Relaxed structures: Fm-3m Pd(111) on P63/mmc Al5C3N(0001)

13 cells of Pd(111) on 9 of Al5C3N(0001), with [4-1-3] along [11-20]; the film is strained by +0.3% and +0.3% in the plane and −0.1% along its normal. The learned potential PET-MAD placed the film on the substrate, for up to three pairs of terminations. DFT then relaxed up to 6 Å on each side of the interface, with the rest of the substrate held and the rest of the film rigid, and the same atoms of each slab alone.

The interface (Al90C54N18Pd78), relaxed in r2SCAN+rVV10:
240
Lattice="9.9668 0 0 -4.9834 8.6315 0 0 0 46.08" pbc="T T F"
N -1.659 2.874 6.962
N 1.663 2.874 6.962
N 4.986 2.874 6.962
N -3.32 5.751 6.962
N 0.002 5.751 6.962
N 3.325 5.751 6.962
N -4.981 8.628 6.962
N -1.659 8.628 6.962
N 1.663 8.628 6.962
Al 1.663 0.956 7.101
Al 4.985 0.956 7.101
Al 8.307 0.956 7.101
Al 0.002 3.833 7.101
Al 3.324 3.833 7.101
Al 6.646 3.833 7.101
Al -1.66 6.71 7.101
Al 1.663 6.71 7.101
Al 4.985 6.71 7.101
Al -1.66 2.873 8.992
Al 1.662 2.873 8.992
Al 4.985 2.873 8.992
Al -3.321 5.75 8.992
Al 0.001 5.75 8.992
Al 3.324 5.75 8.992
Al -4.982 8.628 8.992
Al -1.66 8.628 8.992
Al 1.663 8.628 8.992
C 1.663 0.955 9.313
C 4.985 0.955 9.313
C 8.308 0.955 9.313
C 0.002 3.833 9.313
C 3.324 3.833 9.313
C 6.647 3.833 9.313
C -1.659 6.71 9.313
C 1.663 6.71 9.313
C 4.986 6.71 9.313
Al 1.661 0.959 11.224
Al 4.984 0.959 11.224
Al 8.306 0.959 11.224
Al 0 3.836 11.224
Al 3.322 3.836 11.224
Al 6.645 3.836 11.224
Al -1.661 6.714 11.224
Al 1.661 6.714 11.224
Al 4.984 6.714 11.224
C 0 0 12.214
C 3.322 0 12.214
C 6.644 0 12.214
C -1.661 2.877 12.214
C 1.661 2.877 12.214
C 4.983 2.877 12.214
C -3.322 5.754 12.214
C 0 5.754 12.214
C 3.322 5.754 12.214
Al 0 1.918 13.206
Al 3.322 1.918 13.206
Al 6.645 1.918 13.206
Al -1.661 4.795 13.206
Al 1.661 4.795 13.206
Al 4.983 4.795 13.206
Al -3.322 7.672 13.206
Al 0 7.672 13.206
Al 3.322 7.672 13.206
C 0 1.918 15.121
C 3.322 1.918 15.121
C 6.645 1.918 15.121
C -1.661 4.795 15.121
C 1.661 4.795 15.121
C 4.983 4.795 15.121
C -3.322 7.672 15.121
C 0 7.672 15.121
C 3.322 7.672 15.121
Al 0 0 15.413
Al 3.322 0 15.413
Al 6.644 0 15.413
Al -1.661 2.877 15.413
Al 1.661 2.877 15.413
Al 4.983 2.877 15.413
Al -3.322 5.754 15.413
Al 0 5.754 15.413
Al 3.322 5.754 15.413
N 0 0 17.404
N 3.322 0 17.404
N 6.644 0 17.404
Al 0 1.918 17.404
Al 3.322 1.918 17.404
Al 6.645 1.918 17.404
N -1.661 2.877 17.404
N 1.661 2.877 17.404
N 4.983 2.877 17.404
Al -1.661 4.795 17.404
Al 1.661 4.795 17.404
Al 4.983 4.795 17.404
N -3.322 5.754 17.404
N 0 5.754 17.404
N 3.322 5.754 17.404
Al -3.322 7.672 17.404
Al 0 7.672 17.404
Al 3.322 7.672 17.404
Al 0 0 19.394
Al 3.322 0 19.394
Al 6.644 0 19.394
Al -1.661 2.877 19.394
Al 1.661 2.877 19.394
Al 4.983 2.877 19.394
Al -3.322 5.754 19.394
Al 0 5.754 19.394
Al 3.322 5.754 19.394
C 0 1.918 19.686
C 3.322 1.918 19.686
C 6.645 1.918 19.686
C -1.661 4.795 19.686
C 1.661 4.795 19.686
C 4.983 4.795 19.686
C -3.322 7.672 19.686
C 0 7.672 19.686
C 3.322 7.672 19.686
Al -0.015 1.917 21.6
Al 3.326 1.929 21.6
Al 6.632 1.904 21.606
Al -1.646 4.792 21.606
Al 1.664 4.782 21.6
Al 4.975 4.811 21.606
Al -3.317 7.662 21.6
Al -0.015 7.675 21.6
Al 3.329 7.682 21.6
C 6.633 0.002 22.596
C 9.954 0.009 22.592
C -1.651 2.873 22.601
C 1.671 2.881 22.592
C 4.972 2.867 22.601
C 0 5.745 22.595
C -3.329 5.766 22.6
C 3.326 5.761 22.595
C -1.667 8.618 22.591
Al 1.657 6.712 23.545
Al 4.941 0.943 23.612
Al 1.658 0.959 23.562
Al 8.288 0.966 23.613
Al 0.028 3.811 23.61
Al 3.334 3.844 23.612
Al 6.641 3.836 23.572
Al -1.666 6.696 23.611
Al 4.984 6.754 23.61
C 1.652 6.712 25.435
C 4.917 0.937 25.533
C 1.655 0.959 25.461
C 8.255 0.967 25.534
C 0.037 3.795 25.53
C 6.635 3.835 25.467
C 3.345 3.869 25.534
C -1.657 6.669 25.531
C 4.986 6.773 25.53
Al 0.032 5.718 25.75
Al 4.99 2.875 25.844
Al 8.29 2.888 25.843
Al 6.627 5.741 25.842
Al 3.325 5.808 25.752
Al 1.601 8.612 25.752
Al -0.006 0.07 25.858
Al 1.714 2.842 25.855
Al -1.731 8.593 25.857
Pd 1.645 6.711 27.686
Pd 4.865 0.211 27.776
Pd 7.64 0.772 27.809
Pd 0.678 4.123 27.772
Pd 3.481 4.495 27.81
Pd -1.191 6.234 27.807
Pd 4.372 7.176 27.777
Pd 0.181 1.467 28.032
Pd 2.814 1.982 28.025
Pd -3.039 8.071 28.027
Pd 5.559 2.739 28.196
Pd -1.858 3.453 28.195
Pd 6.214 5.312 28.192
Pd 2.006 5.184 30.033
Pd 0.133 7.19 30.033
Pd 2.81 7.807 30.035
Pd 3.216 0.516 30.246
Pd 5.915 1.143 30.245
Pd 1.257 2.561 30.241
Pd -0.639 4.581 30.233
Pd 4.648 5.822 30.242
Pd -4.515 8.473 30.246
Pd 8.548 1.836 30.282
Pd 3.926 3.193 30.28
Pd -2.553 6.516 30.277
Pd 6.624 3.846 30.421
Pd 2.411 3.66 32.449
Pd 0.535 5.639 32.401
Pd 3.174 6.29 32.411
Pd -1.359 7.613 32.446
Pd 1.294 8.248 32.407
Pd 8.933 0.275 32.45
Pd 1.667 0.973 32.464
Pd 4.357 1.639 32.475
Pd 7.033 2.271 32.513
Pd -0.255 2.969 32.473
Pd 5.091 4.309 32.515
Pd -2.138 4.969 32.509
Pd 5.885 6.94 32.473
Pd 4.768 0.098 34.696
Pd 7.451 0.762 34.696
Pd 0.168 1.426 34.696
Pd 2.851 2.09 34.696
Pd 5.535 2.754 34.696
Pd -1.749 3.418 34.696
Pd 0.935 4.082 34.696
Pd 3.618 4.746 34.696
Pd 6.301 5.41 34.696
Pd -0.982 6.074 34.696
Pd 1.701 6.738 34.696
Pd 4.385 7.402 34.696
Pd -2.899 8.066 34.696
Pd 3.238 0.54 36.917
Pd 5.921 1.204 36.917
Pd 8.604 1.868 36.917
Pd 1.321 2.532 36.917
Pd 4.004 3.196 36.917
Pd 6.688 3.86 36.917
Pd -0.596 4.524 36.917
Pd 2.088 5.188 36.917
Pd 4.771 5.852 36.917
Pd -2.512 6.516 36.917
Pd 0.171 7.179 36.917
Pd 2.855 7.843 36.917
Pd -4.429 8.507 36.917
Pd 8.986 0.321 39.166
Pd 1.703 0.985 39.166
Pd 4.386 1.648 39.166
Pd 7.07 2.312 39.166
Pd -0.214 2.976 39.166
Pd 2.47 3.64 39.166
Pd 5.153 4.304 39.166
Pd -2.13 4.968 39.166
Pd 0.553 5.632 39.166
Pd 3.236 6.296 39.166
Pd 5.92 6.96 39.166
Pd -1.364 7.624 39.166
Pd 1.32 8.288 39.166

The strained slab of Fm-3m Pd(111) alone (Pd78), relaxed in r2SCAN+rVV10:
78
Lattice="9.9668 0 0 -4.9834 8.6315 0 0 0 25.6" pbc="T T F"
Pd 4.706 0.085 7.224
Pd 7.389 0.749 7.224
Pd 0.106 1.412 7.221
Pd 2.789 2.077 7.221
Pd 5.472 2.741 7.223
Pd -1.811 3.405 7.224
Pd 0.872 4.069 7.223
Pd 3.554 4.733 7.224
Pd 6.235 5.398 7.224
Pd -1.047 6.06 7.223
Pd 1.636 6.725 7.223
Pd 4.321 7.389 7.223
Pd -2.961 8.052 7.223
Pd 3.173 0.525 9.471
Pd 5.857 1.191 9.473
Pd 8.542 1.853 9.472
Pd 1.257 2.517 9.471
Pd 3.939 3.182 9.472
Pd 6.623 3.846 9.472
Pd -0.659 4.509 9.472
Pd 2.023 5.174 9.472
Pd 4.707 5.837 9.472
Pd -2.577 6.5 9.472
Pd 0.107 7.166 9.472
Pd 2.789 7.829 9.471
Pd -4.494 8.493 9.473
Pd 8.924 0.304 11.69
Pd 1.641 0.968 11.689
Pd 4.324 1.632 11.689
Pd 7.008 2.297 11.69
Pd -0.275 2.959 11.689
Pd 2.408 3.625 11.689
Pd 5.09 4.288 11.689
Pd -2.192 4.952 11.69
Pd 0.491 5.616 11.689
Pd 3.174 6.281 11.689
Pd 5.858 6.944 11.69
Pd -1.426 7.608 11.689
Pd 1.258 8.273 11.69
Pd 4.71 0.084 13.909
Pd 7.393 0.748 13.909
Pd 0.11 1.412 13.909
Pd 2.793 2.076 13.909
Pd 5.476 2.74 13.909
Pd -1.807 3.404 13.909
Pd 0.876 4.068 13.909
Pd 3.56 4.732 13.909
Pd 6.243 5.396 13.909
Pd -1.04 6.06 13.909
Pd 1.643 6.724 13.909
Pd 4.326 7.388 13.909
Pd -2.957 8.052 13.909
Pd 3.179 0.526 16.13
Pd 5.863 1.19 16.13
Pd 8.546 1.854 16.13
Pd 1.263 2.518 16.13
Pd 3.946 3.182 16.13
Pd 6.63 3.845 16.13
Pd -0.654 4.51 16.13
Pd 2.029 5.173 16.13
Pd 4.713 5.837 16.13
Pd -2.571 6.501 16.13
Pd 0.113 7.165 16.13
Pd 2.796 7.829 16.13
Pd -4.487 8.493 16.13
Pd 8.928 0.306 18.379
Pd 1.645 0.97 18.379
Pd 4.328 1.634 18.379
Pd 7.011 2.298 18.379
Pd -0.272 2.962 18.379
Pd 2.411 3.626 18.379
Pd 5.095 4.29 18.379
Pd -2.189 4.954 18.379
Pd 0.495 5.618 18.379
Pd 3.178 6.282 18.379
Pd 5.861 6.946 18.379
Pd -1.422 7.61 18.379
Pd 1.261 8.274 18.379

The interface (Al90C54N18Pd78), relaxed in r2SCAN+rVV10:
240
Lattice="9.9668 0 0 -4.9834 8.6315 0 0 0 46.08" pbc="T T F"
Al 1.661 2.876 6.917
Al 4.983 2.876 6.917
Al 8.305 2.876 6.917
Al -0.001 5.753 6.917
Al 3.322 5.753 6.917
Al 6.644 5.753 6.917
Al -1.662 8.63 6.917
Al 1.661 8.63 6.917
Al 4.983 8.63 6.917
C 0 1.917 7.16
C 3.322 1.917 7.16
C 6.644 1.917 7.16
C -1.662 4.794 7.16
C 1.661 4.794 7.16
C 4.983 4.794 7.16
C -3.323 7.671 7.16
C 0 7.671 7.16
C 3.322 7.671 7.16
Al 0.004 1.916 9.102
Al 3.326 1.916 9.102
Al 6.648 1.916 9.102
Al -1.658 4.793 9.102
Al 1.665 4.793 9.102
Al 4.987 4.793 9.102
Al -3.319 7.67 9.102
Al 0.004 7.67 9.102
Al 3.326 7.67 9.102
C -1.66 2.875 10.109
C 1.662 2.875 10.109
C 4.984 2.875 10.109
C -3.321 5.753 10.109
C 0.001 5.753 10.109
C 3.323 5.753 10.109
C -4.983 8.63 10.109
C -1.66 8.63 10.109
C 1.662 8.63 10.109
Al 1.661 0.958 11.094
Al 4.984 0.958 11.094
Al 8.306 0.958 11.094
Al 0 3.835 11.094
Al 3.323 3.835 11.094
Al 6.645 3.835 11.094
Al -1.661 6.712 11.094
Al 1.662 6.712 11.094
Al 4.984 6.712 11.094
C 1.661 0.959 13.007
C 4.983 0.959 13.007
C 8.306 0.959 13.007
C 0 3.836 13.007
C 3.322 3.836 13.007
C 6.645 3.836 13.007
C -1.661 6.713 13.007
C 1.661 6.713 13.007
C 4.983 6.713 13.007
Al 0 0 13.299
Al 3.322 0 13.299
Al 6.644 0 13.299
Al -1.661 2.877 13.299
Al 1.661 2.877 13.299
Al 4.983 2.877 13.299
Al -3.322 5.754 13.299
Al 0 5.754 13.299
Al 3.322 5.754 13.299
N 0 0 15.29
N 3.322 0 15.29
N 6.644 0 15.29
Al 1.661 0.959 15.29
Al 4.983 0.959 15.29
Al 8.306 0.959 15.29
N -1.661 2.877 15.29
N 1.661 2.877 15.29
N 4.983 2.877 15.29
Al 0 3.836 15.29
Al 3.322 3.836 15.29
Al 6.645 3.836 15.29
N -3.322 5.754 15.29
N 0 5.754 15.29
N 3.322 5.754 15.29
Al -1.661 6.713 15.29
Al 1.661 6.713 15.29
Al 4.983 6.713 15.29
Al 0 0 17.28
Al 3.322 0 17.28
Al 6.644 0 17.28
Al -1.661 2.877 17.28
Al 1.661 2.877 17.28
Al 4.983 2.877 17.28
Al -3.322 5.754 17.28
Al 0 5.754 17.28
Al 3.322 5.754 17.28
C 1.661 0.959 17.572
C 4.983 0.959 17.572
C 8.306 0.959 17.572
C 0 3.836 17.572
C 3.322 3.836 17.572
C 6.645 3.836 17.572
C -1.661 6.713 17.572
C 1.661 6.713 17.572
C 4.983 6.713 17.572
Al 1.661 0.959 19.488
Al 4.983 0.959 19.488
Al 8.306 0.959 19.488
Al 0 3.836 19.488
Al 3.322 3.836 19.488
Al 6.645 3.836 19.488
Al -1.661 6.713 19.488
Al 1.661 6.713 19.488
Al 4.983 6.713 19.488
C 0 0 20.479
C 3.322 0 20.479
C 6.644 0 20.479
C -1.661 2.877 20.479
C 1.661 2.877 20.479
C 4.983 2.877 20.479
C -3.322 5.754 20.479
C 0 5.754 20.479
C 3.322 5.754 20.479
Al -0.006 1.919 21.476
Al 3.319 1.911 21.474
Al 6.652 1.919 21.474
Al -1.666 4.805 21.472
Al 1.655 4.786 21.473
Al 4.978 4.802 21.474
Al -3.319 7.677 21.476
Al 0.011 7.672 21.472
Al 3.324 7.667 21.476
C -0.016 1.923 23.39
C 3.326 1.904 23.396
C 6.653 1.93 23.396
C -1.676 4.82 23.384
C 1.646 4.77 23.386
C 4.967 4.798 23.396
C -3.313 7.682 23.39
C 0.027 7.673 23.385
C 3.323 7.659 23.391
Al 6.662 0.006 23.691
Al 9.965 0 23.696
Al -1.656 2.911 23.69
Al 1.653 2.857 23.691
Al 4.982 2.878 23.663
Al 3.288 5.744 23.69
Al -0.001 5.755 23.688
Al 6.63 5.768 23.69
Al -1.637 8.609 23.689
Al 3.336 1.894 25.62
Al 6.654 1.946 25.621
Al 4.953 4.794 25.622
N 6.672 0.022 25.71
N 9.964 0 25.663
Al -0.016 1.91 25.695
N 1.661 2.838 25.71
N -1.669 2.92 25.708
N 4.981 2.878 25.686
Al -1.672 4.84 25.697
Al 1.625 4.764 25.695
N 3.286 5.729 25.71
N -0.002 5.754 25.669
N 6.609 5.77 25.707
Al -3.325 7.686 25.69
Al 0.04 7.659 25.696
Al 3.333 7.666 25.693
N -1.625 8.614 25.707
Pd 4.06 0.228 27.909
Pd 6.837 0.796 27.939
Pd 2.211 2.317 27.931
Pd 4.959 2.884 27.877
Pd 7.719 3.444 27.911
Pd 3.097 4.997 27.911
Pd 5.84 5.546 27.939
Pd 0.369 4.247 28.11
Pd -1.539 6.193 28.107
Pd 1.097 6.875 28.108
Pd -0.382 1.524 28.18
Pd 3.832 7.572 28.18
Pd -3.519 8.197 28.175
Pd 5.324 1.346 30.165
Pd 3.449 3.367 30.161
Pd 6.142 3.977 30.165
Pd 2.662 0.737 30.283
Pd 7.993 1.982 30.292
Pd 0.764 2.684 30.344
Pd -1.175 4.636 30.319
Pd 1.556 5.338 30.317
Pd 4.251 5.971 30.291
Pd -3.082 6.647 30.346
Pd -0.421 7.35 30.315
Pd 2.271 7.993 30.348
Pd 9.947 0.017 30.427
Pd 3.852 1.808 32.476
Pd 6.506 2.455 32.483
Pd -0.763 3.111 32.537
Pd 1.955 3.783 32.517
Pd 4.62 4.428 32.478
Pd -2.686 5.087 32.52
Pd 0.012 5.776 32.532
Pd 2.706 6.437 32.536
Pd -1.91 7.778 32.537
Pd 0.759 8.454 32.521
Pd 8.427 0.474 32.565
Pd 1.177 1.136 32.559
Pd 5.378 7.085 32.563
Pd 4.261 0.254 34.758
Pd 6.945 0.918 34.758
Pd -0.338 1.582 34.758
Pd 2.345 2.246 34.758
Pd 5.028 2.91 34.758
Pd 7.712 3.574 34.758
Pd 0.428 4.238 34.758
Pd 3.111 4.902 34.758
Pd 5.795 5.566 34.758
Pd -1.489 6.23 34.758
Pd 1.195 6.894 34.758
Pd 3.878 7.558 34.758
Pd -3.405 8.222 34.758
Pd 0.048 0.032 36.979
Pd 2.731 0.696 36.979
Pd 5.415 1.36 36.979
Pd 8.098 2.024 36.979
Pd 0.815 2.688 36.979
Pd 3.498 3.352 36.979
Pd 6.181 4.016 36.979
Pd -1.102 4.68 36.979
Pd 1.581 5.344 36.979
Pd 4.265 6.008 36.979
Pd -3.019 6.672 36.979
Pd -0.335 7.336 36.979
Pd 2.348 8 36.979
Pd 8.48 0.477 39.228
Pd 1.196 1.141 39.228
Pd 3.88 1.805 39.228
Pd 6.563 2.469 39.228
Pd -0.72 3.133 39.228
Pd 1.963 3.797 39.228
Pd 4.646 4.461 39.228
Pd -2.637 5.125 39.228
Pd 0.046 5.788 39.228
Pd 2.73 6.452 39.228
Pd 5.413 7.116 39.228
Pd -1.87 7.78 39.228
Pd 0.813 8.444 39.228
